Relaxed structures from a DFT study of the CsCl-type RhAl(110) / 14.3 O atoms per nm² / CsCl-type RhAl(110) junction

They can include metastable forms and reference structures, such as a clean host or a free molecule. Learned potentials proposed many of the starting structures, and made any amorphous part.

One of the parted halves (Al25O3Rh26), relaxed in r2SCAN with the first 20 atoms held:
54
Lattice="7.296 0 0 2.432 8.5984 0 0 0 35" pbc="T T F"
Rh 2.559 0.66 25.344
Al 4.991 1.519 25.344
Rh 7.423 2.379 25.344
Al 2.559 3.239 25.344
Rh 4.991 4.099 25.344
Al 7.423 4.959 25.344
Rh 2.559 5.819 25.344
Al 4.991 6.679 25.344
Rh 7.423 7.538 25.344
Al 2.559 8.398 25.344
Rh 6.207 0.66 27.45
Al 1.343 1.519 27.45
Rh 3.775 2.379 27.45
Al 6.207 3.239 27.45
Rh 1.343 4.099 27.45
Al 3.775 4.959 27.45
Rh 6.207 5.819 27.45
Al 8.639 6.679 27.45
Rh 3.775 7.538 27.45
Al 6.207 8.398 27.45
Rh 2.131 2.735 17.092
O 5.306 4.478 17.801
O 2.911 6.28 17.787
Al 3.548 4.642 17.903
O 7.61 7.786 17.94
Al 8.695 6.587 18.711
Al 6.123 3.258 18.851
Al 6.242 8.393 18.932
Al 1.306 1.454 18.991
Rh 3.687 2.323 19.134
Rh 1.291 4.014 19.143
Rh 6.236 0.77 19.153
Rh 6.214 5.816 19.219
Rh 3.883 7.609 19.159
Al 5.005 1.53 21.142
Al 2.573 3.271 21.134
Al 4.99 6.685 21.142
Al 2.568 8.405 21.11
Rh 2.574 0.663 21.192
Rh 7.421 2.388 21.184
Rh 4.996 4.093 21.171
Al 7.43 4.982 21.152
Rh 2.534 5.837 21.153
Rh 7.433 7.543 21.171
Al 1.342 1.524 23.232
Al 6.198 3.247 23.228
Al 3.77 4.969 23.214
Al 8.652 6.678 23.22
Al 6.22 8.396 23.234
Rh 6.211 0.658 23.262
Rh 3.774 2.384 23.26
Rh 1.339 4.096 23.264
Rh 6.207 5.82 23.272
Rh 3.78 7.543 23.26

One of the parted halves (Al25O4Rh25), relaxed in r2SCAN with the first 20 atoms held:
54
Lattice="7.296 0 0 2.432 8.5984 0 0 0 35" pbc="T T F"
Rh 3.648 0 6.5
Al 6.08 0.86 6.5
Rh 1.216 1.72 6.5
Al 3.648 2.58 6.5
Rh 6.08 3.439 6.5
Al 1.216 4.299 6.5
Rh 3.648 5.159 6.5
Al 6.08 6.019 6.5
Rh 8.512 6.879 6.5
Al 3.648 7.739 6.5
Rh 0 0 8.606
Al 2.432 0.86 8.606
Rh 4.864 1.72 8.606
Al 7.296 2.58 8.606
Rh 2.432 3.439 8.606
Al 4.864 4.299 8.606
Rh 7.296 5.159 8.606
Al 2.432 6.019 8.606
Rh 4.864 6.879 8.606
Al 7.296 7.739 8.606
Rh 3.651 0.005 10.713
Al 6.097 0.852 10.727
Rh 1.221 1.7 10.696
Al 3.658 2.574 10.735
Rh 6.079 3.438 10.665
Al 8.509 4.307 10.7
Rh 3.643 5.166 10.677
Al 6.067 6.032 10.715
Rh 8.518 6.894 10.682
Al 3.648 7.746 10.756
Rh 2.4 3.451 12.734
Rh 7.283 5.176 12.723
Rh 4.924 1.715 12.8
Al 7.303 2.611 12.766
Al 4.848 4.321 12.774
Al 2.435 6.045 12.809
Rh 4.897 6.916 12.837
Al 7.298 7.759 12.832
Rh 0.004 0.005 12.865
Al 2.505 0.875 12.909
Rh 1.204 1.854 14.735
Rh 6.04 3.442 14.729
Rh 3.596 5.098 14.744
Rh 8.404 6.806 14.784
Rh 3.672 2.405 14.977
Al 1.241 4.281 15.027
Al 5.875 6.083 15.126
Al 3.475 7.63 15.199
Al 6.145 0.973 15.332
O 7.228 5.187 15.902
Al 3.569 0.343 16.042
O 0.434 0.474 16.073
O 5.08 7.443 16.081
O 7.624 8.361 16.18

One of the parted halves (Al25O5Rh25), relaxed in r2SCAN with the first 20 atoms held:
55
Lattice="7.296 0 0 2.432 8.5984 0 0 0 35" pbc="T T F"
Rh 2.559 0.66 25.344
Al 4.991 1.519 25.344
Rh 7.423 2.379 25.344
Al 2.559 3.239 25.344
Rh 4.991 4.099 25.344
Al 7.423 4.959 25.344
Rh 2.559 5.819 25.344
Al 4.991 6.679 25.344
Rh 7.423 7.538 25.344
Al 2.559 8.398 25.344
Rh 6.207 0.66 27.45
Al 1.343 1.519 27.45
Rh 3.775 2.379 27.45
Al 6.207 3.239 27.45
Rh 1.343 4.099 27.45
Al 3.775 4.959 27.45
Rh 6.207 5.819 27.45
Al 8.639 6.679 27.45
Rh 3.775 7.538 27.45
Al 6.207 8.398 27.45
O 2.355 0.368 17.866
O 7.227 2.104 17.871
O 4.784 3.81 17.868
O 2.346 5.519 17.86
O 7.216 7.244 17.865
Al 1.388 1.575 18.731
Al 6.244 3.299 18.735
Al 3.812 5.021 18.722
Al 8.683 6.737 18.721
Al 6.252 8.458 18.723
Rh 6.226 0.685 19.236
Rh 3.791 2.402 19.236
Rh 1.357 4.12 19.238
Rh 6.223 5.842 19.237
Rh 3.789 7.559 19.234
Rh 2.563 0.666 21.159
Al 4.98 1.503 21.161
Rh 7.427 2.386 21.161
Al 2.548 3.222 21.161
Rh 4.995 4.105 21.159
Al 7.41 4.943 21.162
Rh 2.561 5.822 21.155
Al 4.978 6.663 21.16
Rh 7.427 7.544 21.157
Al 2.548 8.381 21.16
Al 1.342 1.517 23.221
Al 6.205 3.237 23.221
Al 3.773 4.957 23.22
Al 8.637 6.676 23.219
Al 6.206 8.396 23.22
Rh 6.208 0.66 23.265
Rh 3.776 2.381 23.265
Rh 1.343 4.1 23.265
Rh 6.207 5.82 23.265
Rh 3.775 7.539 23.263

One of the parted halves (Al25O6Rh24), relaxed in r2SCAN with the first 20 atoms held:
55
Lattice="7.296 0 0 2.432 8.5984 0 0 0 35" pbc="T T F"
Rh 3.648 0 6.5
Al 6.08 0.86 6.5
Rh 1.216 1.72 6.5
Al 3.648 2.58 6.5
Rh 6.08 3.439 6.5
Al 1.216 4.299 6.5
Rh 3.648 5.159 6.5
Al 6.08 6.019 6.5
Rh 8.512 6.879 6.5
Al 3.648 7.739 6.5
Rh 0 0 8.606
Al 2.432 0.86 8.606
Rh 4.864 1.72 8.606
Al 7.296 2.58 8.606
Rh 2.432 3.439 8.606
Al 4.864 4.299 8.606
Rh 7.296 5.159 8.606
Al 2.432 6.019 8.606
Rh 4.864 6.879 8.606
Al 7.296 7.739 8.606
Rh 3.651 0.008 10.708
Al 6.085 0.861 10.746
Rh 1.221 1.71 10.71
Al 3.652 2.566 10.735
Rh 6.078 3.445 10.653
Al 8.509 4.294 10.717
Rh 3.637 5.148 10.665
Al 6.078 6.029 10.712
Rh 8.517 6.891 10.679
Al 3.651 7.744 10.748
Al 4.843 4.321 12.744
Rh 7.287 5.143 12.728
Al 2.435 6.006 12.738
Rh 4.87 1.709 12.818
Al 7.274 2.588 12.769
Rh 2.441 3.418 12.813
Rh 4.938 6.886 12.799
Al 7.309 7.76 12.827
Rh 2.454 8.577 12.846
Al 2.49 0.817 12.916
Rh 5.986 3.508 14.65
Rh 1.139 1.763 14.7
Rh 3.656 5.272 14.685
Rh 8.55 6.751 14.74
Al 3.452 2.783 15.144
Al 8.401 4.312 15.058
Al 3.323 7.933 15.229
Al 6.068 6.665 15.378
Al 5.699 0.862 15.543
O 7.085 8.076 15.675
O 7.207 5.381 15.865
O 4.448 6.826 15.989
O 7.334 0.589 16.148
O 4.849 2.288 16.07
O 2.021 3.224 16.103

One of the parted halves (Al25O3Rh26), relaxed in r2SCAN with the first 20 atoms held:
54
Lattice="7.296 0 0 2.432 8.5984 0 0 0 35" pbc="T T F"
Rh 2.559 0.66 25.344
Al 4.991 1.519 25.344
Rh 7.423 2.379 25.344
Al 2.559 3.239 25.344
Rh 4.991 4.099 25.344
Al 7.423 4.959 25.344
Rh 2.559 5.819 25.344
Al 4.991 6.679 25.344
Rh 7.423 7.538 25.344
Al 2.559 8.398 25.344
Rh 6.207 0.66 27.45
Al 1.343 1.519 27.45
Rh 3.775 2.379 27.45
Al 6.207 3.239 27.45
Rh 1.343 4.099 27.45
Al 3.775 4.959 27.45
Rh 6.207 5.819 27.45
Al 8.639 6.679 27.45
Rh 3.775 7.538 27.45
Al 6.207 8.398 27.45
Rh 4.886 4.158 17.325
O 7.808 2.653 17.848
O 2.352 0.282 17.859
O 7.587 7.703 17.927
Al 1.443 1.491 18.794
Al 6.366 3.137 18.796
Al 6.194 8.384 18.814
Al 8.605 6.638 18.938
Rh 3.866 2.466 19.141
Al 3.683 5.042 19.054
Rh 6.209 0.628 19.194
Rh 1.41 4.182 19.172
Rh 6.146 5.727 19.163
Rh 3.687 7.475 19.19
Rh 2.572 0.671 21.134
Al 4.992 1.523 21.121
Rh 7.427 2.371 21.142
Al 2.563 3.224 21.127
Al 7.423 4.959 21.129
Al 4.995 6.691 21.13
Rh 4.998 4.1 21.183
Rh 2.543 5.829 21.197
Rh 7.405 7.538 21.172
Al 2.565 8.411 21.157
Al 1.347 1.52 23.222
Al 6.215 3.235 23.226
Al 3.779 4.957 23.235
Al 8.63 6.685 23.247
Al 6.201 8.406 23.229
Rh 6.2 0.659 23.266
Rh 3.783 2.385 23.259
Rh 1.343 4.095 23.252
Rh 6.206 5.819 23.259
Rh 3.776 7.542 23.255

One of the parted halves (Al25O7Rh24), relaxed in r2SCAN with the first 20 atoms held:
56
Lattice="7.296 0 0 2.432 8.5984 0 0 0 35" pbc="T T F"
Rh 3.648 0 6.5
Al 6.08 0.86 6.5
Rh 1.216 1.72 6.5
Al 3.648 2.58 6.5
Rh 6.08 3.439 6.5
Al 1.216 4.299 6.5
Rh 3.648 5.159 6.5
Al 6.08 6.019 6.5
Rh 8.512 6.879 6.5
Al 3.648 7.739 6.5
Rh 0 0 8.606
Al 2.432 0.86 8.606
Rh 4.864 1.72 8.606
Al 7.296 2.58 8.606
Rh 2.432 3.439 8.606
Al 4.864 4.299 8.606
Rh 7.296 5.159 8.606
Al 2.432 6.019 8.606
Rh 4.864 6.879 8.606
Al 7.296 7.739 8.606
Rh 6.084 3.47 10.648
Al 6.074 0.857 10.714
Rh 1.224 1.723 10.684
Al 3.639 2.564 10.743
Rh 3.639 5.127 10.663
Al 6.09 6.029 10.735
Rh 8.514 6.88 10.69
Al 3.655 7.74 10.737
Rh 6.074 8.595 10.697
Al 8.506 4.305 10.75
Rh 7.3 0.019 12.728
Al 7.237 2.618 12.705
Rh 4.837 1.706 12.754
Rh 2.405 3.413 12.83
Al 4.859 4.292 12.781
Rh 7.289 5.175 12.83
Al 2.461 5.992 12.765
Rh 4.853 6.894 12.775
Al 7.264 7.751 12.884
Al 2.493 0.816 12.987
Rh 0.908 1.799 14.686
Rh 6.034 3.359 14.675
Rh 3.713 5.161 14.692
Rh 8.683 6.955 14.672
O 2.688 0.692 15.064
Al 1.277 4.341 15.114
Al 3.609 2.297 15.203
Al 4.08 7.79 15.173
O 2.598 8.566 15.861
O 2.644 3.565 15.974
Al 5.762 0.324 16.118
O 5.075 1.885 16.108
Al 6.485 6.184 16.125
O 4.793 6.498 16.118
O 7.164 4.599 16.175
O 7.423 7.504 16.7

One of the parted halves (Al25O2Rh26), relaxed in r2SCAN with the first 20 atoms held:
53
Lattice="7.296 0 0 2.432 8.5984 0 0 0 35" pbc="T T F"
Rh 2.559 0.66 25.344
Al 4.991 1.519 25.344
Rh 7.423 2.379 25.344
Al 2.559 3.239 25.344
Rh 4.991 4.099 25.344
Al 7.423 4.959 25.344
Rh 2.559 5.819 25.344
Al 4.991 6.679 25.344
Rh 7.423 7.538 25.344
Al 2.559 8.398 25.344
Rh 6.207 0.66 27.45
Al 1.343 1.519 27.45
Rh 3.775 2.379 27.45
Al 6.207 3.239 27.45
Rh 1.343 4.099 27.45
Al 3.775 4.959 27.45
Rh 6.207 5.819 27.45
Al 8.639 6.679 27.45
Rh 3.775 7.538 27.45
Al 6.207 8.398 27.45
Rh 4.943 4.249 17.312
O 7.279 1.863 17.849
O 2.414 0.25 17.902
Al 1.49 1.544 18.715
Al 6.386 3.13 18.748
Al 6.225 8.367 18.927
Al 8.593 6.665 19.037
Rh 6.136 0.527 19.146
Rh 3.874 2.476 19.13
Al 3.714 5.02 19.079
Rh 6.22 5.804 19.12
Rh 1.399 4.177 19.152
Rh 3.714 7.456 19.165
Rh 2.547 0.667 21.137
Al 4.984 1.504 21.112
Rh 7.414 2.365 21.13
Al 2.549 3.214 21.108
Al 7.412 4.939 21.121
Al 4.997 6.671 21.126
Al 2.55 8.397 21.131
Rh 4.998 4.094 21.193
Rh 2.559 5.829 21.215
Rh 7.398 7.527 21.184
Al 1.336 1.52 23.221
Al 6.216 3.228 23.224
Al 3.783 4.948 23.241
Al 6.193 8.403 23.233
Rh 6.2 0.657 23.255
Rh 3.77 2.372 23.258
Rh 1.348 4.098 23.254
Rh 6.206 5.815 23.258
Al 8.628 6.681 23.252
Rh 3.775 7.544 23.259
